Relaxed structures from a DFT study of these cases:
- Hf(NO3)4 adsorbed on β-Si3N4(0001) with 6.0 OH and 6.0 NH per nm²
- the reaction O-H* + Hf(NO3)4 → O-Hf(NO3)3* + HNO3 on β-Si3N4(0001) with 6.0 OH and 6.0 NH per nm²
- the reaction N-H* + Hf(NO3)4 → N-Hf(NO3)3* + HNO3 on β-Si3N4(0001) with 6.0 OH and 6.0 NH per nm²

They can include metastable forms and reference structures, such as a clean host or a free molecule. Learned potentials proposed many of the starting structures, and made any amorphous part.

A slab (H36HfN64O21Si45), relaxed in r2SCAN+rVV10 with the first 60 atoms held:
167
Lattice="13.1581 0 0 -6.5791 11.3953 0 0 0 30" pbc="T T F"
H 10.907 0.976 6
H 6.859 1.361 6
H 1.971 1.461 6
H 4.328 4.775 6
H 0.28 5.159 6
H 8.55 5.26 6
H -2.251 8.573 6
H 6.859 8.958 6
H 1.971 9.058 6
H 4.546 1.866 6.36
H -0.657 2.727 6.36
H 9.268 3.005 6.359
H -2.033 5.664 6.36
H 5.922 6.525 6.36
H 2.69 6.803 6.359
H 4.546 9.463 6.36
H -0.657 10.323 6.36
H -3.89 10.602 6.359
N 8.772 0 7.197
Si 10.487 0.212 7.197
Si 7.731 1.378 7.197
Si 1.52 2.207 7.197
N -0.203 2.392 7.197
N 4.609 2.426 7.197
N 8.752 2.779 7.197
N 2.193 3.798 7.197
Si 3.908 4.011 7.197
Si 1.152 5.177 7.197
Si 8.099 6.006 7.197
N -1.97 6.225 7.197
N 6.376 6.19 7.197
N 2.173 6.577 7.197
N -4.386 7.597 7.197
Si -2.672 7.809 7.197
Si 7.731 8.975 7.197
Si 1.52 9.804 7.197
N -0.203 9.989 7.197
N 4.609 10.023 7.197
N -4.406 10.375 7.197
N 4.386 0 8.649
N 10.985 1.02 8.649
N 1.97 1.372 8.649
N 6.782 1.406 8.649
Si 5.059 1.591 8.649
Si -1.152 2.42 8.649
Si 9.251 3.586 8.649
N -2.193 3.798 8.649
N 4.406 4.818 8.649
N 0.203 5.205 8.649
N 8.549 5.171 8.649
Si -1.52 5.39 8.649
Si 5.427 6.218 8.649
Si 2.672 7.384 8.649
N 4.386 7.597 8.649
N -2.173 8.617 8.649
N 1.97 8.969 8.649
N 6.782 9.003 8.649
Si 5.059 9.188 8.649
Si -1.152 10.017 8.649
Si -3.908 11.183 8.649
Si 10.488 0.204 10.097
Si 7.743 1.39 10.1
Si 1.5 2.206 10.103
N -0.219 2.385 10.098
N 4.614 2.413 10.106
N 8.762 2.793 10.099
N 2.193 3.789 10.12
Si 3.911 4.005 10.102
Si 1.163 5.184 10.1
Si 8.09 6.004 10.096
N -1.952 6.22 10.104
N 6.365 6.195 10.096
N 2.181 6.588 10.097
N 8.771 7.596 10.107
Si -2.67 7.799 10.095
Si 7.735 8.973 10.096
Si 1.508 9.804 10.099
N -0.219 9.988 10.095
N 4.619 10.013 10.098
N -4.395 10.382 10.106
N 2.191 11.394 10.112
N 10.965 1.015 11.541
N 4.382 4.826 11.547
N 8.572 5.188 11.534
N -2.217 8.637 11.54
N 1.947 8.973 11.546
Si -3.877 11.224 11.519
N 1.934 1.358 11.569
N 6.805 1.415 11.556
Si 5.091 1.606 11.574
Si -1.169 2.401 11.559
Si 9.261 3.609 11.56
N -2.18 3.801 11.65
N 0.232 5.202 11.553
Si -1.487 5.388 11.566
Si 5.421 6.212 11.56
Si 2.667 7.403 11.562
N 4.384 7.599 11.642
N 6.794 9.006 11.551
Si 5.062 9.188 11.564
Si -1.154 10.002 11.555
N 4.398 0.004 11.653
N -0.166 2.416 12.95
N 4.598 2.481 12.946
N 6.46 6.236 12.908
N -1.939 6.288 12.938
N -0.161 10.001 12.949
N 4.59 10.08 12.929
Si 10.469 0.222 13.011
Si 7.743 1.369 13.01
Si 1.533 2.219 13.037
N 8.759 2.744 12.96
Si 3.909 4.027 13.007
Si 1.159 5.155 13.011
Si 8.143 5.999 13.008
N 2.175 6.533 12.966
Si -2.653 7.808 13.006
Si 7.671 8.843 13.012
Si 1.547 9.81 13.018
N -4.413 10.336 13.028
N 8.77 0.002 13.132
N 2.206 3.792 13.139
N -4.352 7.593 13.108
H -0.547 3.063 13.636
H 2.933 6.487 13.644
H -3.572 10.132 13.592
H -4.866 11.076 13.598
H 9.505 2.703 13.653
H -0.527 10.629 13.661
H 4.778 1.988 13.814
H -1.815 5.795 13.815
H 5.963 6.259 13.791
H 4.61 9.548 13.791
O 1.9 1.315 14.329
O 6.757 1.382 14.327
H 8.344 4.278 14.338
O 4.397 4.946 14.279
O 0.158 5.146 14.31
H 1.785 8.06 14.305
O -2.286 8.701 14.325
O 6.719 8.974 14.315
O 10.866 1.063 14.351
O 8.587 5.213 14.356
H -1.356 8.962 14.382
O 2.013 9 14.351
H 11.811 1.181 14.494
O 4.049 0.219 15.134
H 7.093 0.859 15.063
H 4.342 4.489 15.129
H 0.518 4.715 15.098
H 7.179 9.123 15.153
O -0.809 10.678 16.106
O 3.82 2.823 16.174
O 1.113 3.156 16.217
O -4.864 10.462 16.177
N -1.861 11.258 16.172
Hf 2.336 1.183 16.281
N -0.026 2.567 16.342
O -1.069 3.152 16.325
O 0.079 1.297 16.449
O 4.154 0.192 17.262
N 3.672 3.198 17.422
N -5.183 10.347 17.447
O 4.236 4.146 17.868
O 7.511 9.343 17.889
O 1.633 0.006 18.106
O 2.872 2.45 18.067

A slab (H36N60O9Si45), relaxed in r2SCAN+rVV10 with the first 60 atoms held:
150
Lattice="13.1581 0 0 -6.5791 11.3953 0 0 0 30" pbc="T T F"
H 10.907 0.976 6
H 6.859 1.361 6
H 1.971 1.461 6
H 4.328 4.775 6
H 0.28 5.159 6
H 8.55 5.26 6
H -2.251 8.573 6
H 6.859 8.958 6
H 1.971 9.058 6
H 4.546 1.866 6.36
H -0.657 2.727 6.36
H 9.268 3.005 6.359
H -2.033 5.664 6.36
H 5.922 6.525 6.36
H 2.69 6.803 6.359
H 4.546 9.463 6.36
H -0.657 10.323 6.36
H -3.89 10.602 6.359
N 8.772 0 7.197
Si 10.487 0.212 7.197
Si 7.731 1.378 7.197
Si 1.52 2.207 7.197
N -0.203 2.392 7.197
N 4.609 2.426 7.197
N 8.752 2.779 7.197
N 2.193 3.798 7.197
Si 3.908 4.011 7.197
Si 1.152 5.177 7.197
Si 8.099 6.006 7.197
N -1.97 6.225 7.197
N 6.376 6.19 7.197
N 2.173 6.577 7.197
N -4.386 7.597 7.197
Si -2.672 7.809 7.197
Si 7.731 8.975 7.197
Si 1.52 9.804 7.197
N -0.203 9.989 7.197
N 4.609 10.023 7.197
N -4.406 10.375 7.197
N 4.386 0 8.649
N 10.985 1.02 8.649
N 1.97 1.372 8.649
N 6.782 1.406 8.649
Si 5.059 1.591 8.649
Si -1.152 2.42 8.649
Si 9.251 3.586 8.649
N -2.193 3.798 8.649
N 4.406 4.818 8.649
N 0.203 5.205 8.649
N 8.549 5.171 8.649
Si -1.52 5.39 8.649
Si 5.427 6.218 8.649
Si 2.672 7.384 8.649
N 4.386 7.597 8.649
N -2.173 8.617 8.649
N 1.97 8.969 8.649
N 6.782 9.003 8.649
Si 5.059 9.188 8.649
Si -1.152 10.017 8.649
Si -3.908 11.183 8.649
Si 10.491 0.199 10.097
Si 7.742 1.389 10.099
Si 1.505 2.205 10.098
N -0.219 2.391 10.096
N 4.62 2.417 10.103
N 8.761 2.793 10.102
N 2.191 3.794 10.121
Si 3.908 4.003 10.098
Si 1.16 5.185 10.097
Si 8.092 6.007 10.097
N -1.956 6.214 10.1
N 6.364 6.188 10.097
N 2.177 6.59 10.1
N -4.385 7.597 10.113
Si -2.667 7.799 10.096
Si 7.74 8.985 10.1
Si 1.505 9.805 10.098
N -0.219 9.994 10.095
N 4.616 10.006 10.103
N -4.397 10.39 10.101
N 2.192 11.393 10.119
N 10.968 1.014 11.54
N 1.95 1.373 11.549
N 4.373 4.825 11.549
N 8.571 5.19 11.538
N -2.185 8.615 11.538
N 1.948 8.974 11.55
N 6.801 1.411 11.556
Si 5.08 1.593 11.565
Si -1.166 2.401 11.554
Si 9.255 3.61 11.561
N 0.222 5.201 11.554
Si -1.502 5.391 11.566
Si 5.423 6.207 11.56
Si 2.669 7.405 11.56
N 6.801 8.999 11.553
Si 5.08 9.182 11.569
Si -1.165 10.005 11.554
Si -3.911 11.196 11.567
N 4.389 0.004 11.664
N -2.183 3.797 11.662
N 4.385 7.593 11.652
N 4.596 2.483 12.937
N 6.448 6.173 12.914
N -1.97 6.286 12.933
N 4.604 10.077 12.935
Si 10.484 0.219 13.011
Si 7.738 1.362 13.003
Si 1.548 2.203 13.015
N -0.159 2.405 12.954
N 8.752 2.742 12.971
Si 3.898 4.02 12.996
Si 1.151 5.152 13.001
Si 8.138 6.008 13.011
N 2.164 6.536 12.972
Si -2.676 7.824 13.009
Si 7.723 8.939 13.014
Si 1.553 9.813 13.018
N -0.157 10.018 12.951
N -4.415 10.327 12.971
N 8.783 0.005 13.156
N 2.196 3.793 13.164
N -4.372 7.597 13.153
H 9.527 2.661 13.628
H -0.494 3.11 13.607
H 2.944 6.464 13.621
H -3.639 10.232 13.626
H -0.488 10.723 13.606
H 4.581 1.931 13.786
H -1.961 5.757 13.796
H 5.95 6.243 13.792
H 4.693 9.568 13.806
H 11.864 1.36 14.25
H 1.801 8.035 14.238
H -1.294 8.976 14.234
H 1.838 0.433 14.25
O 10.935 1.086 14.325
O 6.727 1.326 14.315
O 2.015 1.384 14.348
H 8.37 4.249 14.264
O 4.375 4.931 14.297
O 0.137 5.119 14.31
O -2.219 8.693 14.32
O 1.994 8.98 14.349
O 6.739 8.958 14.336
O 8.583 5.191 14.352
H 7.166 0.974 15.096
H 4.058 4.597 15.141
H 0.542 4.73 15.09
H 7.095 8.436 15.059
